Relaxed crystal structures

Cs3ZnBr5 (I4/mcm), relaxed in r2SCAN+rVV10:
{"group": "I4/mcm", "cell": {"a": 9.486, "c": 15.067}, "sites": [["Cs", "4a", 0, 0, 0.25], ["Cs", "8h", 0.1578, 0.6578, 0], ["Zn", "4b", 0, 0.5, 0.25], ["Br", "4c", 0, 0, 0], ["Br", "16l", 0.145, 0.645, 0.3436]]}

Cs3ZnCl5 (I4/mcm), relaxed in r2SCAN+rVV10:
{"group": "I4/mcm", "cell": {"a": 9.103, "c": 14.366}, "sites": [["Cs", "4a", 0, 0, 0.25], ["Cs", "8h", 0.1613, 0.6613, 0], ["Zn", "4b", 0, 0.5, 0.25], ["Cl", "4c", 0, 0, 0], ["Cl", "16l", 0.1423, 0.6423, 0.342]]}

Cs3HgCl5 (I4/mcm), relaxed in r2SCAN+rVV10:
{"group": "I4/mcm", "cell": {"a": 9.033, "c": 15.207}, "sites": [["Cs", "4a", 0, 0, 0.25], ["Cs", "8h", 0.1543, 0.6543, 0], ["Hg", "4b", 0, 0.5, 0.25], ["Cl", "4c", 0, 0, 0], ["Cl", "16l", 0.1555, 0.6555, 0.3493]]}
